Relaxed structures from a DFT study of an ordered monolayer of the alkene C20H40 (Ge-H* + R-CH=CH2 → Ge-CH2CH2R*, R = octadecyl) on Ge(100)-(2×1), with one H on each dimer atom; 3.13 molecules per nm², 1 per cell

They can include metastable forms, forms that only their symmetry keeps from distorting, and reference structures, such as a clean host or a free molecule. Many lattices were held, and may come from another functional. Learned potentials proposed many of the starting structures, and made any amorphous part.

A free molecule (20 C and 40 H atoms), relaxed in rev-vdW-DF2:
60
pbc="F F F"
C 0.342 -0.785 -12.171
C 0.343 0.169 -11.238
C -0.485 0.154 -9.99
C 0.366 0.131 -8.711
C -0.473 0.138 -7.433
C 0.367 0.109 -6.157
C -0.469 0.108 -4.877
C 0.371 0.083 -3.601
C -0.464 0.081 -2.321
C 0.377 0.056 -1.044
C -0.458 0.056 0.236
C 0.383 0.034 1.512
C -0.453 0.032 2.792
C 0.386 0.006 4.069
C -0.45 0.002 5.348
C 0.388 -0.029 6.626
C -0.449 -0.036 7.905
C 0.39 -0.068 9.183
C -0.446 -0.072 10.463
C 0.406 -0.096 11.732
H -0.305 -1.662 -12.084
H 0.98 -0.727 -13.054
H 1.009 1.033 -11.36
H -1.16 -0.719 -10.002
H -1.131 1.054 -9.964
H 1.013 -0.764 -8.726
H 1.047 1.002 -8.709
H -1.155 -0.733 -7.44
H -1.121 1.035 -7.425
H 1.048 0.982 -6.148
H 1.019 -0.785 -6.168
H -1.147 -0.766 -4.885
H -1.123 1.001 -4.867
H 1.049 0.958 -3.593
H 1.025 -0.81 -3.612
H -1.118 0.973 -2.309
H -1.142 -0.793 -2.329
H 1.03 -0.838 -1.055
H 1.057 0.929 -1.037
H -1.136 -0.819 0.23
H -1.112 0.949 0.245
H 1.059 0.91 1.519
H 1.038 -0.858 1.503
H -1.107 0.925 2.803
H -1.131 -0.843 2.783
H 1.063 0.881 4.078
H 1.041 -0.887 4.057
H -1.103 0.895 5.361
H -1.13 -0.872 5.336
H 1.068 0.845 6.638
H 1.041 -0.922 6.611
H -1.128 -0.91 7.892
H -1.102 0.857 7.919
H 1.042 -0.963 9.171
H 1.07 0.805 9.195
H -1.099 0.819 10.471
H -1.121 -0.947 10.452
H -0.216 -0.095 12.639
H 1.069 0.783 11.779
H 1.044 -0.994 11.763

A free molecule (20 C and 40 H atoms), relaxed in rev-vdW-DF2:
60
pbc="F F F"
C -1.368 0 -11.506
C -0.046 0.001 -11.319
C 0.671 -0.005 -10
C -0.207 -0.002 -8.752
C 0.609 -0.005 -7.458
C -0.251 -0.002 -6.195
C 0.568 -0.004 -4.905
C -0.288 -0.002 -3.638
C 0.534 -0.002 -2.349
C -0.319 -0.003 -1.081
C 0.504 0 0.207
C -0.349 0.001 1.476
C 0.474 0 2.764
C -0.379 0.003 4.033
C 0.444 0 5.321
C -0.408 0.002 6.589
C 0.416 0.001 7.877
C -0.436 0 9.145
C 0.387 0.008 10.434
C -0.477 0.007 11.695
H -2.075 -0.004 -10.674
H -1.794 0.005 -12.51
H 0.607 0.005 -12.201
H 1.345 -0.884 -9.972
H 1.353 0.868 -9.97
H -0.873 -0.884 -8.766
H -0.866 0.885 -8.766
H 1.278 0.877 -7.445
H 1.272 -0.891 -7.445
H -0.914 0.884 -6.206
H -0.919 -0.884 -6.205
H 1.232 -0.889 -4.896
H 1.235 0.879 -4.895
H -0.953 0.882 -3.647
H -0.955 -0.885 -3.646
H 1.2 0.882 -2.34
H 1.2 -0.887 -2.34
H -0.986 0.88 -1.09
H -0.983 -0.888 -1.088
H 1.171 -0.883 0.216
H 1.169 0.884 0.214
H -1.014 0.886 1.468
H -1.017 -0.881 1.468
H 1.137 -0.886 2.772
H 1.143 0.881 2.771
H -1.041 0.889 4.025
H -1.049 -0.877 4.025
H 1.107 -0.886 5.328
H 1.113 0.882 5.329
H -1.073 0.887 6.581
H -1.076 -0.88 6.581
H 1.081 -0.884 7.883
H 1.082 0.885 7.885
H -1.106 0.88 9.136
H -1.098 -0.887 9.141
H 1.047 0.894 10.436
H 1.057 -0.871 10.441
H 0.136 0.015 12.609
H -1.134 0.891 11.725
H -1.122 -0.886 11.732

A slab (20 C, 14 Ge and 46 H atoms), relaxed in rev-vdW-DF2 with the first 8 atoms held:
80
Lattice="5.6567 -5.6567 0 2.8284 2.8284 0 0 0 60" pbc="T T F"
H 4.811 -3.675 1
H 6.503 -1.982 1
H 1.98 -0.848 1.007
H 3.677 0.848 1.007
Ge 5.657 -2.828 1.937
Ge 2.828 0 1.937
Ge 4.243 -1.414 3.352
Ge 1.414 1.414 3.352
Ge 2.852 -2.851 4.801
Ge 8.465 -2.81 4.793
Ge 1.415 -1.411 6.165
Ge 7.076 -1.427 6.321
Ge 2.83 0.002 7.57
Ge 5.675 -2.856 7.813
Ge 4.163 -1.374 9.123
Ge 1.503 1.326 9.179
Ge 5.113 0.496 10.398
Ge 0.551 -0.543 10.487
H 5.618 -3.578 11.806
H 5.46 0.112 11.862
H 6.998 -1.653 12.236
C 0.337 0.027 12.395
C 5.224 -4.32 12.53
H 1.372 0.13 12.774
H 2.693 2.037 12.964
H 4.825 -1.711 13.21
H 3.418 -2.614 13.757
C 5.272 -3.699 13.932
C 4.473 -2.398 14.005
H 6.328 -3.51 14.212
H 4.076 0.288 14.551
H 4.884 -4.423 14.674
H 2.65 -0.63 15.046
C 4.519 -1.677 15.348
C 3.691 -0.39 15.339
H 5.567 -1.441 15.617
H 3.261 2.312 15.896
H 4.143 -2.349 16.144
H 1.822 1.398 16.362
C 3.682 0.34 16.681
C 2.861 1.628 16.67
H 4.723 0.572 16.98
H 5.276 -4.159 17.262
H 3.287 -0.339 17.462
H 6.652 -2.238 17.7
C 4.861 -4.85 18.022
C 2.844 2.341 18.022
H 1.056 -0.268 18.333
H 4.469 -2.154 18.633
H 2.438 1.654 18.791
H 5.83 -0.223 19.042
C 4.835 -4.151 19.381
C 4.037 -2.848 19.38
H 5.873 -3.944 19.706
H 3.655 -0.155 20.006
H 7.24 -2.012 20.138
H 2.177 -1.042 20.395
C 3.998 -2.159 20.744
C 3.21 -0.85 20.745
H 5.034 -1.963 21.084
H 2.851 1.847 21.397
H 3.561 -2.851 21.491
H 1.36 0.967 21.749
C 3.165 -0.171 22.113
C 2.389 1.146 22.119
H 4.199 0.014 22.463
H 4.869 -4.652 22.791
H 2.716 -0.864 22.851
H 6.192 -2.692 23.11
C 7.215 -2.526 23.5
C 2.323 1.807 23.496
H 3.351 1.977 23.87
H 4.036 -2.656 24.158
H 1.853 1.108 24.215
H 5.343 -0.663 24.54
C 3.561 -3.361 24.861
C 7.131 -1.869 24.879
H 5.326 -4.551 25.27
H 6.633 -2.561 25.583
H 3.55 -2.886 25.855

A slab (20 C, 14 Ge and 46 H atoms), relaxed in rev-vdW-DF2 with the first 8 atoms held:
80
Lattice="5.6567 -5.6567 0 2.8284 2.8284 0 0 0 60" pbc="T T F"
H 4.811 -3.675 1
H 6.503 -1.982 1
H 1.98 -0.848 1.007
H 3.677 0.848 1.007
Ge 5.657 -2.828 1.937
Ge 2.828 0 1.937
Ge 4.243 -1.414 3.352
Ge 1.414 1.414 3.352
Ge 5.633 -5.632 4.805
Ge 2.852 -2.852 4.788
Ge 4.25 1.405 6.154
Ge 4.233 -4.231 6.329
Ge 2.845 -0.019 7.552
Ge 5.647 -2.816 7.826
Ge 1.501 1.323 9.098
Ge 4.156 -1.323 9.188
Ge 3.309 2.344 10.433
Ge 2.271 -2.265 10.491
H 2.676 -2.672 11.946
H 7.204 -2.376 11.957
C 8.26 -2.615 12.17
H 5.94 -4.485 12.355
H 2.237 1.142 13.14
C 2.731 2.104 13.368
H 3.796 1.853 13.538
H 5.75 -2.971 13.918
H 6.484 -1.369 13.996
C 6.41 -2.332 14.535
C 7.798 -2.972 14.667
H 5.668 -5.055 15.087
H 3.725 -1.966 15.138
H 4.507 -0.402 15.4
H 2.086 1.87 15.412
C 4.39 -1.415 15.833
C 5.752 -2.107 15.895
H 5.635 -3.086 16.401
H 6.432 -1.518 16.54
H 1.714 -1.027 16.457
H 2.567 0.469 16.857
C 3.726 -1.317 17.207
C 2.395 -0.568 17.201
H 3.571 -2.337 17.608
H 8.202 -2.975 17.812
H 4.419 -0.82 17.913
H 6.274 -4.35 18.255
C 1.708 -0.533 18.568
C 0.406 0.267 18.573
H 4.333 1.26 18.904
H 6.204 -2.139 19.171
H 2.404 -0.104 19.315
H 4.285 -3.518 19.613
C 8.191 -2.539 19.931
C 6.895 -1.728 19.932
H 2.316 2.079 20.248
H 4.198 -1.335 20.549
H 6.053 -4.957 20.694
H 5.096 0.131 20.957
C 6.196 -1.703 21.291
C 4.893 -0.904 21.295
H 5.989 -2.742 21.615
H 2.194 -0.547 21.947
H 6.886 -1.283 22.049
H 3.076 0.942 22.304
C 4.211 -0.866 22.663
C 2.896 -0.087 22.67
H 4.024 -1.902 23.005
H 5.868 -5.397 23.336
H 4.903 -0.423 23.404
H 6.732 -3.893 23.665
C 2.233 -0.025 24.047
C 0.909 0.739 24.05
H 2.064 -1.054 24.419
H 6.7 -1.732 24.679
H 2.931 0.445 24.767
H 4.698 -3.046 25.105
C 5.901 -4.841 25.425
C 4.564 -4.1 25.402
H 2.923 2.619 25.81
H 6.588 -4.347 26.137
H 6.901 -1.282 26.388

A slab (20 C, 14 Ge and 46 H atoms), relaxed in rev-vdW-DF2 with the first 8 atoms held:
80
Lattice="5.6567 -5.6567 0 2.8284 2.8284 0 0 0 60" pbc="T T F"
H 4.811 -3.675 1
H 6.503 -1.982 1
H 1.98 -0.848 1.007
H 3.677 0.848 1.007
Ge 5.657 -2.828 1.937
Ge 2.828 0 1.937
Ge 4.243 -1.414 3.352
Ge 1.414 1.414 3.352
Ge 5.631 -5.631 4.806
Ge 2.85 -2.85 4.791
Ge 1.42 -1.418 6.161
Ge 7.058 -1.403 6.333
Ge 2.842 -0.011 7.561
Ge 5.643 -2.816 7.832
Ge 1.489 1.32 9.115
Ge 4.15 -1.322 9.193
Ge 2.266 -2.266 10.497
Ge 3.3 2.339 10.455
H 2.678 -2.675 11.95
H 7.279 -2.29 12.033
C 5.509 -5.384 12.201
H 6.055 -4.433 12.313
H 2.188 1.341 13.359
C 2.847 2.223 13.44
H 1.047 -1.009 13.487
H 4.281 -3.817 13.97
H 6.076 -2.319 14.5
C 8.217 -2.682 14.754
C 6.995 -1.758 14.756
H 6.273 -4.898 15.013
H 3.356 -1.98 15.323
H 2.459 2.237 15.572
H 4.854 -0.2 15.835
C 4.007 -3.887 16.108
C 3.047 -2.698 16.11
H 5.003 -3.529 16.437
H 2.485 -0.036 16.702
H 6.516 -1.794 16.873
H 1.106 -1.004 17.23
C 3.019 -1.987 17.464
C 2.146 -0.735 17.493
H 4.055 -1.715 17.747
H 7.349 -3.702 18.087
H 5.498 0.135 18.242
H 5.93 -4.642 18.558
C 2.155 -0.018 18.843
C 1.311 1.256 18.858
H 3.197 0.229 19.122
H 6.571 -1.702 19.471
H 1.788 -0.71 19.626
H 5.111 -2.607 19.884
C 6.953 -3.696 20.215
C 6.146 -2.398 20.219
H 2.337 2.176 20.527
H 2.957 -2.528 20.857
H 6.544 -4.385 20.98
H 4.298 -0.578 21.229
C 6.108 -1.712 21.584
C 5.33 -0.396 21.588
H 7.145 -1.523 21.927
H 5.665 -2.402 22.328
H 2.169 -0.527 22.263
H 3.492 1.435 22.59
C 1.69 -1.23 22.972
C 5.28 0.273 22.962
H 3.485 -2.386 23.322
H 7.014 -4.204 23.663
H 4.817 -0.421 23.69
H 5.499 -5.062 23.96
C 1.616 -0.581 24.355
C 0.863 0.749 24.362
H 2.642 -0.424 24.742
H 6.17 -2.213 25.035
H 3.96 1.546 25.062
H 4.644 -3.048 25.396
C 6.426 -4.26 25.744
C 5.687 -2.922 25.728
H 1.789 1.539 26.145
H 5.921 -4.955 26.44
H 5.666 -2.454 26.725
